Relaxed structures: Fm-3m SrCl2(110) on I-42d AgAlTe2(101)

4 cells of SrCl2(110) on 3 of AgAlTe2(101), with [1-11] along [1-3-1]; the film is strained by −2.4% and −3.5% in the plane and +3.2% along its normal. The learned potential PET-MAD placed the film on the substrate, for up to three pairs of terminations. DFT then relaxed up to 6 Å on each side of the interface, with the rest of the substrate held and the rest of the film rigid, and the same atoms of each slab alone.

The interface (24 Ag, 24 Al, 64 Cl, 32 Sr and 48 Te atoms), relaxed in r2SCAN+rVV10:
192
Lattice="9.5066 6.7986 0 -9.5066 6.7986 0 0 0 56" pbc="T T F"
Te -2.223 3.923 7.195
Te 4.115 3.923 7.195
Te 0.946 10.721 7.195
Ag -0.236 2.425 8.013
Ag -3.405 9.223 8.013
Ag 2.933 9.223 8.013
Ag -6.717 5.281 8.665
Ag -0.379 5.281 8.665
Ag 5.958 5.281 8.665
Te -7.758 7.901 9.125
Te -1.42 7.901 9.125
Te 4.918 7.901 9.125
Al -3.079 3.264 9.542
Al 3.259 3.264 9.542
Al 0.09 10.063 9.542
Te -4.579 5.293 10.365
Te 1.759 5.293 10.365
Te -1.41 12.092 10.365
Al 0.016 0.611 11.044
Al -3.153 7.41 11.044
Al 3.185 7.41 11.044
Te -1.575 2.606 11.615
Te -4.743 9.405 11.615
Te 1.594 9.405 11.615
Ag -6.338 4.735 12.447
Ag 0 4.735 12.447
Ag 6.338 4.735 12.447
Te -8.051 6.804 13.148
Te -1.713 6.804 13.148
Te 4.625 6.804 13.148
Ag -6.338 8.873 13.849
Ag 0 8.873 13.849
Ag 6.338 8.873 13.849
Te -4.753 4.203 14.663
Te 1.584 4.203 14.663
Te -1.584 11.002 14.663
Al -3.169 6.212 15.25
Al 3.169 6.212 15.25
Al 0 13.011 15.25
Te -1.456 1.482 15.951
Te -4.625 8.281 15.951
Te 1.713 8.281 15.951
Al 0 3.551 16.652
Al -3.169 10.35 16.652
Al 3.169 10.35 16.652
Te -1.584 5.56 17.239
Te 4.753 5.56 17.239
Te 1.584 12.359 17.239
Ag -6.338 7.689 18.054
Ag 0 7.689 18.054
Ag 6.338 7.689 18.054
Te 1.456 2.959 18.755
Te -1.713 9.758 18.755
Te 4.625 9.758 18.755
Ag -3.169 5.028 19.456
Ag 3.169 5.028 19.456
Ag 0 11.827 19.456
Te -4.753 7.157 20.27
Te 1.584 7.157 20.27
Te 7.922 7.157 20.27
Al 0 2.368 20.858
Al -3.169 9.166 20.858
Al 3.169 9.166 20.858
Te -1.456 4.436 21.558
Te 4.882 4.436 21.558
Te 1.713 11.235 21.558
Al -6.338 6.505 22.259
Al 0 6.505 22.259
Al 6.338 6.505 22.259
Te 1.584 1.716 22.846
Te -1.584 8.514 22.846
Te 4.753 8.514 22.846
Ag 3.065 3.929 23.62
Ag -0.04 10.67 23.634
Ag -3.105 3.793 23.798
Te -4.869 5.919 24.341
Te 7.76 5.928 24.364
Te 1.465 6.032 24.39
Ag 0.219 0.927 25.131
Ag -3.018 7.871 25.157
Ag 3.272 8.041 25.186
Te -4.749 9.999 25.683
Te -1.259 3.23 25.787
Te 1.603 10.181 25.807
Al 6.247 5.244 26.394
Al -6.311 5.381 26.475
Al 0.107 5.395 26.559
Al -3.545 2.812 26.837
Te 4.881 7.323 27.349
Te -7.803 7.329 27.434
Te -1.421 7.383 27.372
Al 3.199 2.7 27.689
Al -0.049 9.623 27.748
Te -4.557 4.663 28.221
Te 1.767 4.721 28.432
Te -1.819 11.388 28.409
Cl -5.185 8.959 29.581
Cl 1.143 9.38 29.592
Sr -2.719 7.272 30.608
Cl -0.339 2.358 30.831
Sr 2.526 7.138 30.905
Cl 4.758 5.332 30.966
Sr -7.533 7.4 30.983
Cl 4.731 8.991 31.029
Sr 7.008 7.213 31.076
Cl -0.196 6.201 31.19
Cl -0.107 12.333 31.181
Cl -5.094 5.982 31.315
Cl -2.548 9.102 32.918
Cl 2.301 2.28 33.318
Sr -0.201 4.052 33.342
Cl 2.091 8.993 33.312
Sr -4.94 3.948 33.441
Cl -2.5 2.232 33.53
Cl -2.583 5.737 33.508
Cl 2.273 5.691 33.51
Sr 4.627 4.033 33.553
Cl -7.331 5.703 33.638
Cl 6.972 5.7 33.613
Sr -0.151 10.811 33.583
Cl -0.165 2.339 36.006
Cl -4.918 5.667 36.007
Cl -0.165 5.667 36.007
Cl 4.588 5.667 36.007
Sr -7.295 7.403 36.007
Sr -2.542 7.402 36.007
Sr 2.211 7.403 36.007
Sr 6.965 7.402 36.007
Cl -4.918 9.138 36.006
Cl -0.165 9.138 36.006
Cl 4.588 9.138 36.006
Cl -0.165 12.466 36.007
Cl -2.542 2.268 38.547
Cl 2.212 2.268 38.547
Sr -4.919 4.003 38.547
Sr -0.165 4.003 38.547
Sr 4.588 4.003 38.547
Cl -7.295 5.738 38.547
Cl -2.542 5.738 38.547
Cl 2.212 5.738 38.547
Cl 6.965 5.738 38.547
Cl -2.542 9.067 38.547
Cl 2.212 9.067 38.547
Sr -0.165 10.802 38.547
Cl -0.165 2.339 41.087
Cl -4.918 5.667 41.087
Cl -0.165 5.667 41.087
Cl 4.588 5.667 41.087
Sr -7.295 7.403 41.087
Sr -2.542 7.402 41.087
Sr 2.211 7.403 41.087
Sr 6.965 7.402 41.087
Cl -4.918 9.138 41.087
Cl -0.165 9.138 41.087
Cl 4.588 9.138 41.087
Cl -0.165 12.466 41.087
Cl -2.542 2.268 43.627
Cl 2.212 2.268 43.627
Sr -4.919 4.003 43.627
Sr -0.165 4.003 43.627
Sr 4.588 4.003 43.627
Cl -7.295 5.738 43.627
Cl -2.542 5.738 43.627
Cl 2.212 5.738 43.627
Cl 6.965 5.738 43.627
Cl -2.542 9.067 43.627
Cl 2.212 9.067 43.627
Sr -0.165 10.802 43.627
Cl -0.168 2.324 46.124
Cl -4.921 5.686 46.122
Cl -0.168 5.686 46.122
Cl 4.585 5.686 46.122
Cl -4.922 9.122 46.124
Cl -0.168 9.122 46.124
Cl 4.585 9.122 46.124
Cl -0.168 12.484 46.122
Sr -7.298 7.405 46.28
Sr -2.545 7.405 46.28
Sr 2.208 7.404 46.28
Sr 6.962 7.405 46.28
Sr -4.922 4.005 48.459
Sr -0.168 4.005 48.459
Sr 4.585 4.005 48.459
Sr -0.168 10.803 48.459
Cl -2.543 2.31 48.794
Cl 2.21 2.31 48.794
Cl -7.297 5.699 48.789
Cl -2.544 5.699 48.789
Cl 2.21 5.699 48.789
Cl 6.963 5.699 48.789
Cl -2.543 9.109 48.794
Cl 2.21 9.109 48.794

The strained slab of Fm-3m SrCl2(110) alone (64 Cl and 32 Sr atoms), relaxed in r2SCAN+rVV10:
96
Lattice="9.5066 6.7986 0 -9.5066 6.7986 0 0 0 32" pbc="T T F"
Cl -0.161 2.308 7.03
Cl -4.914 5.721 7.027
Cl -0.16 5.718 7.026
Cl 4.593 5.719 7.025
Cl -4.912 9.107 7.03
Cl -0.159 9.107 7.028
Cl 4.592 9.107 7.029
Cl -0.16 12.52 7.028
Sr -7.292 7.414 7.356
Sr -2.537 7.414 7.356
Sr 2.215 7.412 7.355
Sr 6.969 7.414 7.355
Sr -4.912 4.015 9.531
Sr -0.16 4.016 9.535
Sr 4.593 4.016 9.532
Sr -0.159 10.814 9.534
Cl -2.536 2.301 9.69
Cl 2.217 2.301 9.69
Cl -7.288 5.728 9.689
Cl -2.535 5.729 9.69
Cl 2.217 5.729 9.689
Cl 6.971 5.729 9.689
Cl -2.536 9.1 9.691
Cl 2.218 9.099 9.69
Cl -0.158 2.35 12.187
Cl -4.911 5.678 12.187
Cl -0.158 5.678 12.187
Cl 4.595 5.678 12.187
Sr -7.288 7.413 12.188
Sr -2.535 7.413 12.188
Sr 2.218 7.413 12.188
Sr 6.972 7.413 12.188
Cl -4.911 9.148 12.187
Cl -0.158 9.148 12.187
Cl 4.595 9.148 12.187
Cl -0.158 12.477 12.187
Cl -2.535 2.279 14.727
Cl 2.219 2.279 14.727
Sr -4.912 4.014 14.728
Sr -0.158 4.014 14.728
Sr 4.595 4.014 14.728
Cl -7.288 5.749 14.727
Cl -2.535 5.749 14.727
Cl 2.219 5.749 14.727
Cl 6.972 5.749 14.727
Cl -2.535 9.077 14.727
Cl 2.219 9.077 14.727
Sr -0.158 10.813 14.728
Cl -0.158 2.35 17.267
Cl -4.911 5.678 17.268
Cl -0.158 5.678 17.268
Cl 4.595 5.678 17.268
Sr -7.288 7.413 17.268
Sr -2.535 7.413 17.268
Sr 2.218 7.413 17.268
Sr 6.972 7.413 17.268
Cl -4.911 9.148 17.267
Cl -0.158 9.148 17.267
Cl 4.595 9.148 17.267
Cl -0.158 12.477 17.268
Cl -2.535 2.279 19.808
Cl 2.219 2.279 19.808
Sr -4.912 4.014 19.808
Sr -0.158 4.014 19.808
Sr 4.595 4.014 19.808
Cl -7.288 5.749 19.808
Cl -2.535 5.749 19.808
Cl 2.219 5.749 19.808
Cl 6.972 5.749 19.808
Cl -2.535 9.077 19.808
Cl 2.219 9.077 19.808
Sr -0.158 10.813 19.808
Cl -0.161 2.334 22.305
Cl -4.914 5.697 22.303
Cl -0.161 5.697 22.303
Cl 4.592 5.697 22.303
Cl -4.915 9.133 22.305
Cl -0.161 9.133 22.305
Cl 4.592 9.133 22.305
Cl -0.161 12.495 22.303
Sr -7.291 7.415 22.461
Sr -2.538 7.415 22.461
Sr 2.215 7.415 22.461
Sr 6.969 7.415 22.461
Sr -4.915 4.015 24.639
Sr -0.162 4.015 24.639
Sr 4.592 4.015 24.639
Sr -0.161 10.814 24.639
Cl -2.537 2.321 24.975
Cl 2.217 2.321 24.975
Cl -7.29 5.71 24.97
Cl -2.537 5.71 24.97
Cl 2.217 5.71 24.97
Cl 6.97 5.71 24.97
Cl -2.536 9.12 24.975
Cl 2.217 9.12 24.975

The interface (24 Ag, 24 Al, 64 Cl, 32 Sr and 48 Te atoms), relaxed in r2SCAN+rVV10:
192
Lattice="9.5066 6.7986 0 -9.5066 6.7986 0 0 0 56" pbc="T T F"
Te -7.851 7.977 7.153
Te -1.513 7.977 7.153
Te 4.825 7.977 7.153
Te -4.704 5.383 8.111
Te 1.634 5.383 8.111
Te -1.535 12.182 8.111
Al -3.585 3.091 8.405
Al 2.753 3.091 8.405
Al -0.416 9.89 8.405
Al 0.004 0.51 9.03
Al -3.165 7.308 9.03
Al 3.173 7.308 9.03
Te -1.454 2.64 9.759
Te -4.623 9.439 9.759
Te 1.715 9.439 9.759
Ag -6.191 4.862 10.408
Ag 0.147 4.862 10.408
Ag 6.484 4.862 10.408
Te -8.073 6.777 11.18
Te -1.735 6.777 11.18
Te 4.602 6.777 11.18
Ag -6.358 8.859 11.859
Ag -0.02 8.859 11.859
Ag 6.318 8.859 11.859
Te -4.753 4.203 12.701
Te 1.584 4.203 12.701
Te -1.584 11.002 12.701
Al -3.169 6.212 13.288
Al 3.169 6.212 13.288
Al 0 13.011 13.288
Te -1.456 1.482 13.989
Te -4.625 8.281 13.989
Te 1.713 8.281 13.989
Al 0 3.551 14.69
Al -3.169 10.35 14.69
Al 3.169 10.35 14.69
Te -1.584 5.56 15.277
Te 4.753 5.56 15.277
Te 1.584 12.359 15.277
Ag -6.338 7.689 16.092
Ag 0 7.689 16.092
Ag 6.338 7.689 16.092
Te 1.456 2.959 16.793
Te -1.713 9.758 16.793
Te 4.625 9.758 16.793
Ag -3.169 5.028 17.494
Ag 3.169 5.028 17.494
Ag 0 11.827 17.494
Te -4.753 7.157 18.308
Te 1.584 7.157 18.308
Te 7.922 7.157 18.308
Al 0 2.368 18.896
Al -3.169 9.166 18.896
Al 3.169 9.166 18.896
Te -1.456 4.436 19.596
Te 4.882 4.436 19.596
Te 1.713 11.235 19.596
Al -6.338 6.505 20.297
Al 0 6.505 20.297
Al 6.338 6.505 20.297
Te 1.584 1.716 20.885
Te -1.584 8.514 20.885
Te 4.753 8.514 20.885
Ag -3.169 3.845 21.699
Ag 3.169 3.845 21.699
Ag 0 10.643 21.699
Te -4.882 5.913 22.4
Te 1.456 5.913 22.4
Te 7.794 5.913 22.4
Ag 0 1.184 23.101
Ag -3.169 7.982 23.101
Ag 3.169 7.982 23.101
Te -1.593 3.325 23.909
Te -4.75 10.146 23.894
Te 1.618 10.154 23.883
Al -6.264 5.307 24.547
Al 0.011 5.311 24.511
Al 6.339 5.326 24.508
Te -7.638 7.456 25.143
Te -1.457 7.374 25.181
Te 4.918 7.427 25.182
Al 0.017 9.445 25.833
Al -3.131 2.688 25.94
Al 3.259 2.738 25.953
Te -1.553 11.473 26.469
Te -4.712 4.736 26.598
Te 1.544 4.68 26.562
Ag -0.27 0.284 26.68
Ag 2.752 7.142 26.77
Ag -3.159 6.989 27.315
Te -4.877 9.01 28.043
Te 1.203 8.957 28.034
Te -1.919 1.902 28.053
Ag -0.65 4.3 28.179
Ag 2.572 11.296 28.25
Ag -3.148 11.011 28.673
Cl -1.822 6.123 29.558
Cl -7.637 6.227 30.199
Cl 6.699 5.935 30.749
Cl 1.772 2.863 30.94
Cl 2.202 6.19 30.91
Sr -0.488 1.103 30.993
Sr -0.105 7.945 30.96
Sr -5.435 7.982 31.014
Cl -2.73 9.22 31.149
Cl -2.811 2.932 31.23
Sr 4.486 7.893 31.2
Cl 2.281 9.737 31.189
Cl -5.056 6.138 33.279
Sr 1.982 4.499 33.389
Cl -0.456 6.185 33.377
Sr -2.714 11.133 33.427
Cl -0.321 12.947 33.382
Cl 4.478 6.144 33.549
Cl -5.202 9.502 33.543
Cl -0.328 2.67 33.616
Cl -0.289 9.492 33.577
Sr 2.053 11.202 33.599
Sr -2.702 4.357 33.66
Cl 4.418 9.491 33.725
Sr -0.343 0.988 36.066
Cl -2.719 2.723 36.066
Cl 2.034 2.723 36.066
Cl -7.473 6.051 36.066
Cl -2.719 6.051 36.066
Cl 2.034 6.051 36.066
Cl 6.787 6.051 36.066
Sr -5.096 7.786 36.066
Sr -0.343 7.786 36.066
Sr 4.41 7.786 36.066
Cl -2.719 9.521 36.066
Cl 2.034 9.521 36.066
Cl -0.343 2.652 38.606
Sr -2.72 4.387 38.606
Sr 2.034 4.387 38.606
Cl -5.096 6.122 38.606
Cl -0.343 6.122 38.606
Cl 4.411 6.122 38.606
Cl -5.096 9.45 38.606
Cl -0.343 9.45 38.606
Cl 4.411 9.45 38.606
Sr -2.72 11.186 38.606
Sr 2.034 11.186 38.606
Cl -0.343 12.921 38.606
Sr -0.343 0.988 41.146
Cl -2.719 2.723 41.146
Cl 2.034 2.723 41.146
Cl -7.473 6.051 41.146
Cl -2.719 6.051 41.146
Cl 2.034 6.051 41.146
Cl 6.787 6.051 41.146
Sr -5.096 7.786 41.146
Sr -0.343 7.786 41.146
Sr 4.41 7.786 41.146
Cl -2.719 9.521 41.146
Cl 2.034 9.521 41.146
Cl -0.343 2.652 43.686
Sr -2.72 4.387 43.686
Sr 2.034 4.387 43.686
Cl -5.096 6.122 43.686
Cl -0.343 6.122 43.686
Cl 4.411 6.122 43.686
Cl -5.096 9.45 43.686
Cl -0.343 9.45 43.686
Cl 4.411 9.45 43.686
Sr -2.72 11.186 43.686
Sr 2.034 11.186 43.686
Cl -0.343 12.921 43.686
Cl -2.723 2.707 46.183
Cl 2.031 2.707 46.183
Cl -7.476 6.07 46.181
Cl -2.722 6.07 46.181
Cl 2.031 6.07 46.181
Cl 6.784 6.07 46.181
Cl -2.723 9.506 46.183
Cl 2.031 9.506 46.183
Sr -0.346 0.99 46.339
Sr -5.099 7.788 46.339
Sr -0.346 7.788 46.339
Sr 4.407 7.788 46.339
Sr -2.723 4.388 48.517
Sr 2.031 4.388 48.517
Sr -2.723 11.187 48.517
Sr 2.031 11.187 48.517
Cl -5.098 6.083 48.848
Cl -0.345 6.083 48.848
Cl 4.409 6.083 48.848
Cl -0.345 12.882 48.848
Cl -0.344 2.694 48.853
Cl -5.098 9.493 48.853
Cl -0.344 9.493 48.853
Cl 4.409 9.493 48.853
